Relaxed structures: Fm-3m Pt(110) on Fm-3m Co2MnSi(110)

2 cells of Pt(110) on 1 of Co2MnSi(110), with [001] along [1-10]; the film is strained by +0.1% and +0.1% in the plane and +0.1% along its normal. The learned potential PET-MAD placed the film on the substrate, for up to three pairs of terminations. DFT then relaxed up to 6 Å on each side of the interface, with the rest of the substrate held and the rest of the film rigid, and the same atoms of each slab alone.

The strained slab of Fm-3m Pt(110) alone (Pt18), relaxed in r2SCAN+rVV10:
18
Lattice="3.9407 0 0 0 5.573 0 0 0 24" pbc="T T F"
Pt 3.939 1.409 6.613
Pt 3.939 4.195 6.613
Pt 1.968 0.015 7.782
Pt 1.968 2.802 7.782
Pt 3.936 1.409 9.279
Pt 3.936 4.195 9.279
Pt 1.965 0.016 10.623
Pt 1.965 2.802 10.623
Pt 3.935 1.409 12.009
Pt 3.935 4.196 12.009
Pt 1.965 0.016 13.371
Pt 1.965 2.802 13.371
Pt 3.937 1.409 14.752
Pt 3.937 4.195 14.752
Pt 1.97 0.014 16.253
Pt 1.97 2.8 16.253
Pt 0.002 1.406 17.425
Pt 0.002 4.192 17.425
